Relaxed structures from a DFT study of these cases:
- tetrakis(dimethylamido)molybdenum adsorbed on a full inhibitor layer of acetylacetone (enol) (bound by Hacac → C5H7O2* + ½ H2; 3.3 per nm²) on bare Mo(110)
- the reaction Mo(NMe2)4 → C8H23MoN4* + H* (by C-H scission; Mo(NMe2)4 = tetrakis(dimethylamido)molybdenum) at a full inhibitor layer of acetylacetone (enol) (bound by Hacac → C5H7O2* + ½ H2; 3.3 per nm²) on bare Mo(110)
- the reaction [C5H7O2]* + Mo(NMe2)4 → NMe2* + [C5H7O2]Mo(NMe2)3* (Mo(NMe2)4 = tetrakis(dimethylamido)molybdenum) at a full inhibitor layer of acetylacetone (enol) (bound by Hacac → C5H7O2* + ½ H2; 3.3 per nm²) on bare Mo(110)
- the reaction Mo(NMe2)4 → Mo(NMe2)3* + NMe2* (Mo(NMe2)4 = tetrakis(dimethylamido)molybdenum) at a full inhibitor layer of acetylacetone (enol) (bound by Hacac → C5H7O2* + ½ H2; 3.3 per nm²) on bare Mo(110)
- tetrakis(dimethylamido)molybdenum adsorbed on a full inhibitor layer of acetylacetone (enol) (bound by Hacac → C5H7O2* + ½ H2; 3.3 per nm²), less one molecule per cell, on bare Mo(110)
- the reaction Mo(NMe2)4 → C8H23MoN4* + H* (by C-H scission; Mo(NMe2)4 = tetrakis(dimethylamido)molybdenum) at a full inhibitor layer of acetylacetone (enol) (bound by Hacac → C5H7O2* + ½ H2; 3.3 per nm²), less one molecule per cell, on bare Mo(110)
- the reaction Mo(NMe2)4 → Mo(NMe2)3* + NMe2* (Mo(NMe2)4 = tetrakis(dimethylamido)molybdenum) at a full inhibitor layer of acetylacetone (enol) (bound by Hacac → C5H7O2* + ½ H2; 3.3 per nm²), less one molecule per cell, on bare Mo(110)
- the reaction [C5H7O2]* + Mo(NMe2)4 → NMe2* + [C5H7O2]Mo(NMe2)3* (Mo(NMe2)4 = tetrakis(dimethylamido)molybdenum) at a full inhibitor layer of acetylacetone (enol) (bound by Hacac → C5H7O2* + ½ H2; 3.3 per nm²), less one molecule per cell, on bare Mo(110)

They can include metastable forms and reference structures, such as a clean host or a free molecule. Learned potentials proposed many of the starting structures, and made any amorphous part.

A slab (C28H52Mo89N4O8), relaxed in r2SCAN+rVV10 with the first 44 atoms held:
181
Lattice="12.9631 0 0 -6.1003 11.8623 0 0 0 30" pbc="T T F"
Mo 6.482 0 6
Mo 9.15 0.539 6
Mo 11.819 1.078 6
Mo 1.525 1.618 6
Mo 4.194 2.157 6
Mo 6.863 2.696 6
Mo 9.532 3.235 6
Mo -0.762 3.774 6
Mo 1.906 4.314 6
Mo 4.575 4.853 6
Mo 7.244 5.392 6
Mo -3.05 5.931 6
Mo -0.381 6.47 6
Mo 2.288 7.01 6
Mo 4.957 7.549 6
Mo 7.625 8.088 6
Mo -2.669 8.627 6
Mo 0 9.166 6
Mo 2.669 9.706 6
Mo 5.338 10.245 6
Mo -4.957 10.784 6
Mo -2.288 11.323 6
Mo 0 0 8.223
Mo 2.669 0.539 8.223
Mo 5.338 1.078 8.223
Mo 8.007 1.618 8.223
Mo 10.676 2.157 8.223
Mo 0.381 2.696 8.223
Mo 3.05 3.235 8.223
Mo 5.719 3.774 8.223
Mo 8.388 4.314 8.223
Mo -1.906 4.853 8.223
Mo 0.763 5.392 8.223
Mo 3.431 5.931 8.223
Mo 6.1 6.47 8.223
Mo 8.769 7.01 8.223
Mo -1.525 7.549 8.223
Mo 1.144 8.088 8.223
Mo 3.813 8.627 8.223
Mo 6.482 9.166 8.223
Mo -3.813 9.706 8.223
Mo -1.144 10.245 8.223
Mo 1.525 10.784 8.223
Mo 4.194 11.323 8.223
Mo 9.139 0.514 10.422
Mo 11.816 1.067 10.422
Mo 6.86 2.679 10.421
Mo 9.524 3.268 10.442
Mo -0.748 3.767 10.433
Mo 1.898 4.339 10.382
Mo 7.261 5.389 10.429
Mo 7.635 8.062 10.409
Mo -2.691 8.643 10.398
Mo 6.493 0.005 10.472
Mo 1.544 1.601 10.468
Mo 4.212 2.155 10.507
Mo 4.586 4.858 10.5
Mo -3.034 5.95 10.481
Mo -0.378 6.497 10.5
Mo 2.271 7.006 10.463
Mo 4.952 7.551 10.453
Mo 0.001 9.171 10.497
Mo 2.658 9.701 10.512
Mo 5.361 10.249 10.451
Mo -4.954 10.798 10.497
Mo -2.271 11.317 10.459
Mo 3.827 8.614 12.535
Mo 12.908 0.081 12.635
Mo 8.038 1.627 12.63
Mo 10.704 2.133 12.55
Mo 0.414 2.786 12.558
Mo 8.378 4.301 12.6
Mo 3.471 5.902 12.617
Mo 8.806 6.946 12.621
Mo 6.517 9.073 12.584
Mo -3.869 9.758 12.628
Mo -1.172 10.293 12.621
Mo 5.269 1.117 12.652
Mo 2.918 3.266 12.656
Mo 5.887 3.777 12.699
Mo 0.753 5.461 12.65
Mo 6.131 6.46 12.692
Mo -1.609 7.72 12.662
Mo 1.534 10.726 12.716
Mo 4.2 11.319 12.672
Mo 2.573 0.565 12.755
Mo -1.678 4.848 12.754
Mo 1.095 8.156 12.803
H -1.817 11.849 13.762
O 8.788 0.143 14.137
O -1.356 3.184 14.138
O 9.687 5.438 14.064
O 5.665 11.141 14.224
O 5.211 2.531 14.259
O 4.798 6.536 14.277
O 1.287 0.285 14.364
O 0.833 6.539 14.351
C 9.317 2.461 14.541
C 3.796 4.419 14.469
C 5.118 5.165 14.509
C 7.613 9.751 14.516
C 3.907 2.959 14.614
C -0.439 5.917 14.612
C -2.911 6.71 14.598
C 6.135 9.879 14.589
C -4.361 10.853 14.63
C 8.361 1.365 14.715
C 10.751 2.199 14.677
C -1.476 6.979 14.696
C 1.645 9.259 14.806
H 8.926 3.41 14.933
H 2.223 10.19 14.873
H 2.382 8.462 14.986
H -1.134 9.668 14.971
H 3.045 4.849 15.141
H 7.93 8.896 15.1
H -1.239 7.745 15.436
H -0.222 11.097 15.508
H 8.142 7.03 15.582
H 6.427 1.148 15.673
H -0.6 1.232 15.701
H 0.418 4.239 15.707
H 4.361 9.347 15.686
C 5.931 4.981 15.776
H 6.805 5.63 15.767
C 9.209 7.01 15.812
C 5.448 9.314 15.8
C -0.467 10.065 15.773
H -2.633 11.385 15.807
C 7.483 1.245 15.922
H 3.556 1.285 15.894
C 11.317 1.495 15.863
C 3.416 2.36 15.897
H 6.273 3.95 15.856
C -0.297 5.052 15.852
N 0.699 9.233 15.929
C -3.551 10.812 15.898
H 2.353 2.561 16.038
H 5.735 8.273 15.955
H 10.759 0.583 16.07
H -1.258 4.616 16.129
H -3.276 9.791 16.149
H 2.099 6.653 16.264
H -3.47 7.955 16.267
H 7.789 0.372 16.507
H 7.596 2.133 16.547
H 3.842 6.69 16.519
H 9.381 6.217 16.552
H 11.247 2.155 16.74
H 3.974 2.78 16.746
H 5.328 5.214 16.663
H 0.048 5.684 16.679
H 5.716 9.896 16.693
H -1.05 10.063 16.701
H -4.143 11.23 16.722
C 2.875 6.654 17.032
H -1.329 7.443 17.436
H 2.815 5.707 17.592
Mo 1.249 9.018 17.773
N 2.733 7.806 17.902
H 3.847 10.542 18
H 9.341 0.345 18.072
C -1.29 7.534 18.52
C 3.186 11.217 18.544
H 6.996 0.742 18.644
H 4.721 7.84 18.592
N 1.828 10.698 18.554
H -1.18 6.524 18.943
H -2.256 7.932 18.866
N -0.207 8.411 18.915
C 3.697 7.788 18.988
H -0.112 11.234 19.152
C 0.901 11.638 19.165
H 3.619 6.865 19.579
H 3.568 11.325 19.57
H 3.543 8.64 19.652
H 1.18 11.832 20.211
C -0.114 8.525 20.361
H 0.727 9.16 20.642
H 0.019 7.543 20.837
H -1.03 8.969 20.776

A slab (C20H28Mo88O8), relaxed in r2SCAN+rVV10 with the first 44 atoms held:
144
Lattice="12.9631 0 0 -6.1003 11.8623 0 0 0 25" pbc="T T F"
Mo 6.482 0 6
Mo 9.15 0.539 6
Mo 11.819 1.078 6
Mo 1.525 1.618 6
Mo 4.194 2.157 6
Mo 6.863 2.696 6
Mo 9.532 3.235 6
Mo -0.762 3.774 6
Mo 1.906 4.314 6
Mo 4.575 4.853 6
Mo 7.244 5.392 6
Mo -3.05 5.931 6
Mo -0.381 6.47 6
Mo 2.288 7.01 6
Mo 4.957 7.549 6
Mo 7.625 8.088 6
Mo -2.669 8.627 6
Mo 0 9.166 6
Mo 2.669 9.706 6
Mo 5.338 10.245 6
Mo -4.957 10.784 6
Mo -2.288 11.323 6
Mo 0 0 8.223
Mo 2.669 0.539 8.223
Mo 5.338 1.078 8.223
Mo 8.007 1.618 8.223
Mo 10.676 2.157 8.223
Mo 0.381 2.696 8.223
Mo 3.05 3.235 8.223
Mo 5.719 3.774 8.223
Mo 8.388 4.314 8.223
Mo -1.906 4.853 8.223
Mo 0.763 5.392 8.223
Mo 3.431 5.931 8.223
Mo 6.1 6.47 8.223
Mo 8.769 7.01 8.223
Mo -1.525 7.549 8.223
Mo 1.144 8.088 8.223
Mo 3.813 8.627 8.223
Mo 6.482 9.166 8.223
Mo -3.813 9.706 8.223
Mo -1.144 10.245 8.223
Mo 1.525 10.784 8.223
Mo 4.194 11.323 8.223
Mo 9.154 0.516 10.423
Mo 11.817 1.07 10.437
Mo 6.863 2.674 10.431
Mo 9.524 3.266 10.449
Mo -0.75 3.767 10.442
Mo 1.894 4.338 10.385
Mo 7.629 8.069 10.42
Mo -2.692 8.634 10.39
Mo -2.267 11.323 10.448
Mo 1.555 1.608 10.46
Mo 4.214 2.156 10.503
Mo 4.584 4.856 10.509
Mo 7.258 5.387 10.451
Mo -3.037 5.943 10.489
Mo -0.389 6.486 10.5
Mo 2.271 7.009 10.461
Mo 4.97 7.545 10.463
Mo -0.007 9.166 10.475
Mo 2.674 9.702 10.487
Mo 5.361 10.252 10.453
Mo -4.96 10.806 10.499
Mo 0.402 11.857 10.46
Mo 3.738 8.595 12.546
Mo 0.008 0.073 12.614
Mo 10.691 2.115 12.571
Mo 0.4 2.789 12.577
Mo 2.901 3.265 12.647
Mo 8.359 4.304 12.607
Mo 3.466 5.892 12.638
Mo 8.822 6.949 12.643
Mo 6.522 9.08 12.649
Mo -3.805 9.746 12.585
Mo -1.128 10.328 12.603
Mo 1.47 10.759 12.632
Mo 2.609 0.564 12.74
Mo 5.263 1.09 12.657
Mo 8.058 1.612 12.651
Mo 5.893 3.767 12.732
Mo 0.748 5.454 12.667
Mo 6.127 6.511 12.694
Mo -1.606 7.721 12.653
Mo 1.147 8.122 12.696
Mo 4.193 11.314 12.668
Mo -1.696 4.839 12.773
O 9.687 5.45 14.083
O 5.793 10.868 14.057
O 2.648 11.858 14.132
O -1.391 3.131 14.193
O 5.157 2.472 14.266
O 4.797 6.484 14.269
O 0.839 6.627 14.321
O 1.412 0.215 14.394
C 3.77 4.385 14.478
C 5.105 5.108 14.519
C 9.312 2.307 14.629
C 3.857 2.919 14.619
C -0.417 5.984 14.618
C -2.914 6.708 14.648
C 7.798 9.692 14.609
C -4.183 10.791 14.597
C 8.354 1.208 14.741
C 10.759 2.081 14.692
C -1.482 7.018 14.708
C 6.343 9.748 14.686
H 8.923 3.247 15.038
H 3.03 4.839 15.152
H 8.161 8.836 15.155
H -1.259 7.805 15.437
H -2.27 11.329 15.454
H 6.603 0.355 15.611
H -0.539 1.058 15.574
H 4.496 9.143 15.566
H 0.498 4.336 15.704
H 8.163 6.947 15.702
H -2.756 9.675 15.735
C -3.131 10.696 15.679
C 11.386 1.307 15.801
C 5.854 4.971 15.827
H 6.794 5.519 15.799
C 5.554 9.218 15.836
C 7.41 1.041 15.881
H 3.344 1.249 15.878
C 3.329 2.331 15.893
C -0.236 5.13 15.858
C 9.237 6.952 15.897
H 10.834 0.384 15.982
H 2.296 2.645 16.05
H 6.076 3.924 16.03
H 6.968 1.999 16.149
H -1.18 4.664 16.143
H 5.897 8.219 16.104
H -3.454 7.887 16.381
H 5.237 5.365 16.646
H 9.456 6.14 16.602
H 11.361 1.907 16.72
H 3.933 2.679 16.742
H 0.103 5.775 16.678
H 5.644 9.873 16.712
H -3.541 10.978 16.658
H 7.937 0.641 16.757

A slab (C20H28Mo88O8), relaxed in r2SCAN+rVV10 with the first 44 atoms held:
144
Lattice="12.9631 0 0 -6.1003 11.8623 0 0 0 25" pbc="T T F"
Mo 6.482 0 6
Mo 9.15 0.539 6
Mo 11.819 1.078 6
Mo 1.525 1.618 6
Mo 4.194 2.157 6
Mo 6.863 2.696 6
Mo 9.532 3.235 6
Mo -0.762 3.774 6
Mo 1.906 4.314 6
Mo 4.575 4.853 6
Mo 7.244 5.392 6
Mo -3.05 5.931 6
Mo -0.381 6.47 6
Mo 2.288 7.01 6
Mo 4.957 7.549 6
Mo 7.625 8.088 6
Mo -2.669 8.627 6
Mo 0 9.166 6
Mo 2.669 9.706 6
Mo 5.338 10.245 6
Mo -4.957 10.784 6
Mo -2.288 11.323 6
Mo 0 0 8.223
Mo 2.669 0.539 8.223
Mo 5.338 1.078 8.223
Mo 8.007 1.618 8.223
Mo 10.676 2.157 8.223
Mo 0.381 2.696 8.223
Mo 3.05 3.235 8.223
Mo 5.719 3.774 8.223
Mo 8.388 4.314 8.223
Mo -1.906 4.853 8.223
Mo 0.763 5.392 8.223
Mo 3.431 5.931 8.223
Mo 6.1 6.47 8.223
Mo 8.769 7.01 8.223
Mo -1.525 7.549 8.223
Mo 1.144 8.088 8.223
Mo 3.813 8.627 8.223
Mo 6.482 9.166 8.223
Mo -3.813 9.706 8.223
Mo -1.144 10.245 8.223
Mo 1.525 10.784 8.223
Mo 4.194 11.323 8.223
Mo 9.142 0.528 10.442
Mo 11.815 1.067 10.436
Mo 6.85 2.681 10.422
Mo 9.527 3.261 10.405
Mo 1.899 4.33 10.394
Mo 7.255 5.385 10.431
Mo 2.289 7.012 10.441
Mo -2.674 8.634 10.433
Mo 1.535 1.623 10.461
Mo 4.225 2.167 10.474
Mo -0.763 3.781 10.482
Mo 4.577 4.86 10.51
Mo -3.033 5.951 10.458
Mo -0.38 6.465 10.453
Mo 4.956 7.547 10.483
Mo 7.645 8.052 10.451
Mo -0.014 9.2 10.456
Mo 2.683 9.72 10.521
Mo 5.357 10.251 10.454
Mo -4.971 10.793 10.497
Mo -2.294 11.315 10.483
Mo 0.387 11.86 10.459
Mo 8.038 1.616 12.533
Mo 2.734 0.595 12.615
Mo 10.688 2.121 12.578
Mo 0.421 2.755 12.606
Mo 8.405 4.334 12.551
Mo 0.784 5.471 12.637
Mo 3.362 5.882 12.645
Mo 8.744 6.973 12.57
Mo 1.154 8.099 12.599
Mo 3.796 8.626 12.583
Mo 6.486 9.052 12.645
Mo -1.081 10.28 12.59
Mo 0.049 0.044 12.672
Mo 5.27 1.08 12.657
Mo 2.929 3.241 12.674
Mo 5.844 3.764 12.666
Mo -1.938 4.814 12.697
Mo 6.108 6.393 12.748
Mo -1.551 7.552 12.663
Mo -3.832 9.673 12.721
Mo 4.241 11.368 12.703
Mo 1.64 10.798 12.812
O -0.701 5.944 14.098
O 5.834 10.83 14.095
O -4.509 11.532 14.112
O -1.515 3.214 14.224
O 5.307 2.457 14.275
O 4.714 6.489 14.267
O 1.951 9.12 14.295
O 2.913 11.596 14.398
C 3.854 4.314 14.517
C 5.127 5.144 14.533
C 9.262 2.175 14.568
C 4.001 2.857 14.616
C -0.291 8.269 14.601
C 8.421 0.978 14.669
C 10.716 2.101 14.697
C -1.206 7.125 14.718
C 1.152 8.072 14.737
C 6.206 9.619 14.71
C 7.634 9.384 14.795
C -4.207 10.309 14.758
H 8.776 3.093 14.935
H -0.699 9.219 14.988
H 3.101 4.708 15.208
H 7.856 8.477 15.353
H 4.226 9.26 15.446
H 6.701 0.102 15.613
H -0.525 1.179 15.569
H -2.799 6.047 15.623
H 2.8 7.032 15.612
H 3.502 1.073 15.689
H -2.359 10.9 15.686
C 7.441 0.883 15.805
C 11.386 1.361 15.804
C 3.449 2.151 15.82
C 5.931 5.076 15.813
H 6.784 5.758 15.768
C 1.745 7.226 15.814
C 5.264 9.172 15.781
H 6.909 1.823 15.941
H 1.214 6.276 15.895
C -2.074 6.82 15.892
H 10.893 0.405 15.976
H 2.406 2.426 15.981
H 6.31 4.066 15.969
H 5.454 8.133 16.045
C -3.326 10.471 15.958
H -2.617 7.71 16.204
H -3.151 9.505 16.427
H 7.978 0.637 16.73
H 11.334 1.956 16.725
H 4.029 2.422 16.714
H 5.301 5.352 16.67
H -1.479 6.465 16.744
H 5.381 9.796 16.677
H -3.804 11.12 16.703
H 1.669 7.745 16.779

A slab (C28H52Mo89N4O8), relaxed in r2SCAN+rVV10 with the first 44 atoms held:
181
Lattice="12.9631 0 0 -6.1003 11.8623 0 0 0 30" pbc="T T F"
Mo 6.482 0 6
Mo 9.15 0.539 6
Mo 11.819 1.078 6
Mo 1.525 1.618 6
Mo 4.194 2.157 6
Mo 6.863 2.696 6
Mo 9.532 3.235 6
Mo -0.762 3.774 6
Mo 1.906 4.314 6
Mo 4.575 4.853 6
Mo 7.244 5.392 6
Mo -3.05 5.931 6
Mo -0.381 6.47 6
Mo 2.288 7.01 6
Mo 4.957 7.549 6
Mo 7.625 8.088 6
Mo -2.669 8.627 6
Mo 0 9.166 6
Mo 2.669 9.706 6
Mo 5.338 10.245 6
Mo -4.957 10.784 6
Mo -2.288 11.323 6
Mo 0 0 8.223
Mo 2.669 0.539 8.223
Mo 5.338 1.078 8.223
Mo 8.007 1.618 8.223
Mo 10.676 2.157 8.223
Mo 0.381 2.696 8.223
Mo 3.05 3.235 8.223
Mo 5.719 3.774 8.223
Mo 8.388 4.314 8.223
Mo -1.906 4.853 8.223
Mo 0.763 5.392 8.223
Mo 3.431 5.931 8.223
Mo 6.1 6.47 8.223
Mo 8.769 7.01 8.223
Mo -1.525 7.549 8.223
Mo 1.144 8.088 8.223
Mo 3.813 8.627 8.223
Mo 6.482 9.166 8.223
Mo -3.813 9.706 8.223
Mo -1.144 10.245 8.223
Mo 1.525 10.784 8.223
Mo 4.194 11.323 8.223
Mo 6.474 0.011 10.405
Mo 6.885 2.694 10.426
Mo 1.882 4.317 10.434
Mo 2.25 6.999 10.446
Mo 7.634 8.066 10.432
Mo -2.677 8.625 10.416
Mo -0.026 9.195 10.416
Mo 2.676 9.713 10.45
Mo 5.347 10.249 10.443
Mo 9.164 0.552 10.465
Mo 11.809 1.074 10.467
Mo 1.524 1.613 10.451
Mo 4.222 2.164 10.453
Mo 9.556 3.254 10.458
Mo -0.788 3.751 10.502
Mo 4.567 4.837 10.508
Mo 7.23 5.376 10.465
Mo -3.044 5.917 10.484
Mo -0.4 6.476 10.482
Mo 4.939 7.531 10.475
Mo -4.974 10.783 10.495
Mo -2.316 11.31 10.452
Mo 8.758 7.07 12.498
Mo 3.726 8.589 12.507
Mo -1.133 10.254 12.526
Mo 2.785 0.6 12.628
Mo 5.303 1.014 12.615
Mo 8.098 1.582 12.554
Mo 0.438 2.668 12.559
Mo 1.029 8.183 12.573
Mo 6.423 9.013 12.626
Mo 4.259 11.312 12.644
Mo 3.037 3.186 12.657
Mo 5.878 3.732 12.716
Mo 8.365 4.341 12.726
Mo -1.852 4.817 12.741
Mo 0.807 5.322 12.653
Mo 3.338 5.897 12.655
Mo 6.005 6.479 12.664
Mo -1.451 7.465 12.717
Mo -3.795 9.675 12.727
Mo 1.525 10.811 12.673
Mo -6.019 11.854 12.661
Mo 10.66 2.065 12.88
O 2.502 7.619 14.008
O 5.815 10.686 14.005
O -4.488 11.463 14.108
O 5.709 2.186 14.255
O 4.739 5.971 14.277
O 2.889 10.836 14.264
C 1.6 6.501 14.431
C 0.213 7.167 14.428
H 8.857 7.23 14.488
C 8.246 0.12 14.577
C 9.007 1.387 14.644
C 3.957 3.697 14.578
C 5.13 4.653 14.635
H 7.109 6.692 14.635
C 4.381 2.304 14.666
N 8.529 5.097 14.679
C -1.117 6.55 14.739
C 6.19 9.568 14.748
C -4.258 10.274 14.824
O -1.167 5.128 14.925
C 8.148 6.44 14.921
C 10.422 1.383 15.012
H 8.382 2.194 15.031
O 11.003 2.615 14.984
H 0.33 8.088 15.025
C 7.563 9.441 15.022
H 0.028 2.001 15.108
H 1.71 2.471 15.321
H 3.142 3.948 15.264
H 4.164 9.045 15.267
H -1.907 8.386 15.421
H 0.552 10.883 15.54
H 9.321 3.502 15.726
H 7.769 8.618 15.692
C 5.174 8.961 15.671
H -2.303 10.647 15.66
C 1.226 11.72 15.746
H 12.016 0.143 15.785
H 4.636 0.536 15.824
C 2.019 6.104 15.818
C -1.783 7.376 15.813
H 5.379 7.899 15.806
C 4.135 1.494 15.907
C 0.81 2.143 15.853
C 8.978 4.503 15.899
H 3.082 5.881 15.87
C 10.983 0.404 16
H 6.734 0.742 15.966
C 5.73 4.645 16.023
H 8.214 6.71 15.987
C -3.312 10.396 15.982
H 4.288 11.361 16.026
H 3.086 1.317 16.101
H 1.434 5.235 16.127
H -2.761 7.008 16.1
H 6.242 3.701 16.214
H 6.424 5.463 16.186
H 1.02 1.163 16.307
H 9.793 5.108 16.359
H 1.817 6.936 16.503
H -3.278 9.452 16.523
H 1.83 11.469 16.629
Mo -1.302 3.99 16.657
H 8.198 4.49 16.669
H -1.158 7.437 16.71
H 5.189 9.451 16.652
H -3.663 11.162 16.685
H 4.556 2.034 16.767
N 0.417 3.125 16.843
H 4.924 4.748 16.764
H 10.971 0.879 16.982
H 8.861 2.131 17.006
H 2.367 3.641 17.505
C 1.434 3.197 17.88
C 9.296 2.247 17.992
N 10.598 2.88 17.969
N -1.074 5.373 18.027
H 1.006 5.73 18.081
H 1.679 2.184 18.226
H 9.361 1.241 18.434
H 9.83 5.307 18.497
H -2.421 6.937 18.531
H 0.008 7.124 18.498
H 8.589 2.819 18.615
C 0.097 6.031 18.584
H 1.096 3.774 18.735
C -2.24 5.875 18.75
C 11.202 2.693 19.279
H 11.467 1.636 19.436
H -0.859 3.287 19.401
H 0.192 5.809 19.658
H -2.077 5.796 19.833
H 10.499 2.971 20.078

A slab (C28H52Mo89N4O8), relaxed in r2SCAN+rVV10 with the first 44 atoms held:
181
Lattice="12.9631 0 0 -6.1003 11.8623 0 0 0 30" pbc="T T F"
Mo 6.482 0 6
Mo 9.15 0.539 6
Mo 11.819 1.078 6
Mo 1.525 1.618 6
Mo 4.194 2.157 6
Mo 6.863 2.696 6
Mo 9.532 3.235 6
Mo -0.762 3.774 6
Mo 1.906 4.314 6
Mo 4.575 4.853 6
Mo 7.244 5.392 6
Mo -3.05 5.931 6
Mo -0.381 6.47 6
Mo 2.288 7.01 6
Mo 4.957 7.549 6
Mo 7.625 8.088 6
Mo -2.669 8.627 6
Mo 0 9.166 6
Mo 2.669 9.706 6
Mo 5.338 10.245 6
Mo -4.957 10.784 6
Mo -2.288 11.323 6
Mo 0 0 8.223
Mo 2.669 0.539 8.223
Mo 5.338 1.078 8.223
Mo 8.007 1.618 8.223
Mo 10.676 2.157 8.223
Mo 0.381 2.696 8.223
Mo 3.05 3.235 8.223
Mo 5.719 3.774 8.223
Mo 8.388 4.314 8.223
Mo -1.906 4.853 8.223
Mo 0.763 5.392 8.223
Mo 3.431 5.931 8.223
Mo 6.1 6.47 8.223
Mo 8.769 7.01 8.223
Mo -1.525 7.549 8.223
Mo 1.144 8.088 8.223
Mo 3.813 8.627 8.223
Mo 6.482 9.166 8.223
Mo -3.813 9.706 8.223
Mo -1.144 10.245 8.223
Mo 1.525 10.784 8.223
Mo 4.194 11.323 8.223
Mo 6.472 0.015 10.398
Mo 6.874 2.685 10.414
Mo 1.88 4.329 10.42
Mo 7.228 5.372 10.445
Mo 2.267 6.999 10.446
Mo 7.625 8.065 10.395
Mo -2.671 8.614 10.399
Mo -0.024 9.191 10.417
Mo 5.346 10.259 10.445
Mo -2.306 11.318 10.438
Mo 9.173 0.555 10.49
Mo 11.807 1.076 10.487
Mo 1.515 1.614 10.474
Mo 4.207 2.161 10.463
Mo 9.558 3.262 10.493
Mo -0.778 3.762 10.522
Mo 4.567 4.842 10.507
Mo 9.916 5.918 10.465
Mo -0.399 6.464 10.499
Mo 4.948 7.527 10.476
Mo 2.686 9.708 10.455
Mo -4.969 10.793 10.499
Mo 8.746 7.013 12.463
Mo 3.738 8.561 12.527
Mo -1.132 10.29 12.522
Mo 5.283 1.043 12.6
Mo 8.083 1.572 12.59
Mo 0.389 2.69 12.567
Mo 2.999 3.191 12.627
Mo 6.044 6.485 12.647
Mo 1.038 8.18 12.562
Mo 6.474 9.021 12.619
Mo -3.778 9.661 12.582
Mo 1.482 10.822 12.629
Mo 2.683 0.598 12.686
Mo 5.899 3.717 12.737
Mo 8.388 4.294 12.661
Mo 0.849 5.383 12.691
Mo 3.404 5.837 12.665
Mo -1.434 7.51 12.675
Mo 4.251 11.287 12.674
Mo -5.992 11.854 12.691
Mo 10.664 1.987 12.921
Mo -1.966 4.953 12.936
O 5.896 10.619 14.026
O 2.436 7.958 14.108
O 2.801 10.783 14.222
O 5.554 2.231 14.275
O 4.809 6.102 14.281
O -0.467 4.983 14.398
H -3.585 7.23 14.352
C 0.139 7.326 14.443
O -4.516 11.756 14.364
C 8.204 0.104 14.538
C 3.91 3.888 14.53
N 9.234 5.081 14.496
C 1.6 6.796 14.45
C 4.206 2.452 14.603
C 5.152 4.759 14.62
C 9.037 1.328 14.66
C -0.895 6.286 14.708
C 6.403 9.512 14.718
C -4.111 10.447 14.671
H 7.705 6.55 14.793
C 7.824 9.461 14.828
C 8.793 6.41 14.875
C 10.465 1.084 14.966
H 0.035 8.164 15.148
H 3.101 4.191 15.197
H -2.051 10.795 15.222
H 8.526 2.065 15.264
O 11.213 2.238 15.304
H 8.144 8.593 15.388
H 4.49 8.772 15.384
H 0.488 10.881 15.469
H 7.987 3.732 15.566
C 8.962 4.218 15.65
C -2.949 10.319 15.627
C 5.524 8.841 15.729
C 1.141 11.733 15.68
H 6.624 0.754 15.838
H 2.767 1.368 15.826
C 3.812 1.662 15.825
H 9.734 3.472 15.759
C 1.98 6.373 15.847
H -2.72 9.261 15.764
H 4.103 10.955 15.797
H 4.407 0.755 15.863
H 3.033 6.103 15.914
H 9.054 6.656 15.911
H 5.873 7.82 15.887
C 10.745 0.01 15.98
C 5.724 4.742 16.021
H 5.705 11.659 16.049
H 6.573 5.416 16.133
C -1.441 6.362 16.114
H 1.336 2.764 16.235
H 1.35 5.54 16.153
H 6.038 3.736 16.304
H -2.137 5.553 16.308
H -1.919 7.323 16.307
H 1.806 7.216 16.53
H 0.842 0.259 16.636
H 8.924 4.818 16.561
H -3.167 10.759 16.609
H 1.703 11.516 16.599
H 4.025 2.248 16.728
H 4.945 5.066 16.727
H 5.54 9.366 16.693
H -0.61 6.255 16.817
H 10.388 0.379 16.954
H 2.164 4.062 17.076
Mo -1.125 2.356 17.233
C 1.442 3.253 17.213
C 0.678 0.035 17.693
N 0.152 3.737 17.67
H 7.193 10.854 17.76
H 1.879 2.536 17.923
H 1.648 0.087 18.207
N -0.286 0.947 18.28
H 10.356 4.769 18.297
N 10.348 2.668 18.409
H 8.522 1.598 18.535
H 8.757 4.058 18.604
H 0.907 5.39 18.719
C 9.831 3.969 18.815
H 9.978 0.647 18.9
C 0.284 4.502 18.893
C 9.514 1.625 19.007
H -0.688 4.833 19.251
C -0.348 0.78 19.723
H 0.768 3.914 19.688
H 9.961 4.107 19.898
H 6.182 11.628 19.987
H 9.362 1.818 20.077
H 0.64 0.922 20.182
H 11.927 1.498 20.165
